Relaxed structures: Pm-3m Fe4N(100) on Cmcm ZrSi2(010)

1 cell of Fe4N(100) on 1 of ZrSi2(010), with [001] along [001]; the film is strained by −2.8% and −3.3% in the plane and +3.4% along its normal. The learned potential PET-MAD placed the film on the substrate, for up to three pairs of terminations. DFT then relaxed up to 6 Å on each side of the interface, with the rest of the substrate held and the rest of the film rigid, and the same atoms of each slab alone.

The interface (16 Fe, 4 N, 8 Si and 4 Zr atoms), relaxed in r2SCAN+rVV10:
32
Lattice="3.6636 0 0 0 3.682 0 0 0 40.96" pbc="T T F"
Zr 2.744 3.681 6.591
Si 0.914 1.838 6.928
Si 2.747 1.84 8.616
Zr 0.915 3.68 9.523
Si 2.748 0 11.637
Si 0.916 1.841 11.635
Zr 2.748 1.841 13.773
Si 0.916 0 14.568
Si 2.748 0 16.081
Zr 0.917 1.841 16.883
Si 0.918 0 19.056
Si 2.75 1.841 19.055
Fe 2.751 3.682 20.637
Fe 0.919 1.84 20.83
Fe 2.751 1.84 22.598
Fe 0.919 3.681 22.6
N 2.751 3.681 22.631
Fe 0.919 1.84 24.575
Fe 2.751 3.681 24.572
Fe 2.751 1.84 26.537
Fe 0.919 3.681 26.537
N 2.751 3.681 26.537
Fe 0.919 1.84 28.496
Fe 2.751 3.681 28.496
Fe 2.751 1.84 30.454
Fe 0.919 3.681 30.454
N 2.751 3.681 30.454
Fe 0.919 1.84 32.413
Fe 2.751 3.681 32.413
Fe 2.751 1.84 34.372
Fe 0.919 3.681 34.372
N 2.751 3.681 34.372

The strained slab of Pm-3m Fe4N(100) alone (16 Fe and 4 N atoms), relaxed in r2SCAN+rVV10:
20
Lattice="3.6636 0 0 0 3.682 0 0 0 26.88" pbc="T T F"
Fe 2.738 0.032 6.434
Fe 0.908 1.866 6.735
Fe 0.912 0.009 8.514
Fe 2.744 1.852 8.51
N 2.744 0.011 8.566
Fe 2.746 0.004 10.501
Fe 0.914 1.845 10.507
Fe 0.915 0.002 12.461
N 2.747 0.002 12.461
Fe 2.747 1.843 12.461
Fe 2.747 0.002 14.419
Fe 0.915 1.843 14.419
Fe 0.915 0.002 16.378
N 2.747 0.002 16.378
Fe 2.747 1.843 16.378
Fe 2.747 0.002 18.337
Fe 0.915 1.843 18.337
Fe 0.915 0.002 20.296
N 2.747 0.002 20.296
Fe 2.747 1.843 20.296

The interface (16 Fe, 4 N, 8 Si and 4 Zr atoms), relaxed in r2SCAN+rVV10:
32
Lattice="3.6636 0 0 0 3.682 0 0 0 43.2" pbc="T T F"
Si 2.745 1.839 7.351
Zr 0.913 3.681 7.94
Si 2.746 0.001 10.057
Si 0.916 1.842 10.054
Zr 2.748 1.841 12.205
Si 0.916 0 13
Si 2.748 0 14.541
Zr 0.916 1.841 15.336
Si 0.914 0 17.499
Si 2.746 1.841 17.509
Zr 2.745 3.682 19.639
Si 0.912 1.84 20.525
Fe 2.743 1.838 22.115
Fe 0.911 3.68 22.144
Fe 0.91 1.837 24.095
N 2.742 1.837 24.101
Fe 2.741 3.678 24.087
Fe 2.741 1.836 26.055
Fe 0.909 3.677 26.065
Fe 0.909 1.836 28.018
N 2.741 1.836 28.018
Fe 2.741 3.677 28.018
Fe 2.741 1.836 29.977
Fe 0.909 3.677 29.977
Fe 0.909 1.836 31.936
N 2.741 1.836 31.936
Fe 2.741 3.677 31.936
Fe 2.741 1.836 33.895
Fe 0.909 3.677 33.895
Fe 0.909 1.836 35.854
N 2.741 1.836 35.854
Fe 2.741 3.677 35.854

The interface (16 Fe, 4 N, 8 Si and 4 Zr atoms), relaxed in r2SCAN+rVV10:
32
Lattice="3.6636 0 0 0 3.682 0 0 0 43.2" pbc="T T F"
Si 2.749 0.001 7.269
Si 0.911 1.836 7.268
Zr 2.746 1.838 9.442
Si 0.915 3.68 10.184
Si 2.748 0 11.742
Zr 0.916 1.841 12.537
Si 0.916 0 14.674
Si 2.748 1.841 14.676
Zr 2.746 3.681 16.781
Si 0.915 1.84 17.787
Zr 0.902 3.68 19.844
Si 2.733 1.839 20.593
Fe 0.901 1.838 22.212
Fe 2.732 3.679 22.238
N 0.899 1.838 24.198
Fe 2.731 1.838 24.19
Fe 0.899 3.679 24.178
Fe 0.898 1.838 26.151
Fe 2.73 3.679 26.152
N 0.898 1.838 28.114
Fe 2.73 1.838 28.114
Fe 0.898 3.679 28.114
Fe 0.898 1.838 30.073
Fe 2.73 3.679 30.073
N 0.898 1.838 32.032
Fe 2.73 1.838 32.032
Fe 0.898 3.679 32.032
Fe 0.898 1.838 33.991
Fe 2.73 3.679 33.991
N 0.898 1.838 35.95
Fe 2.73 1.838 35.95
Fe 0.898 3.679 35.95
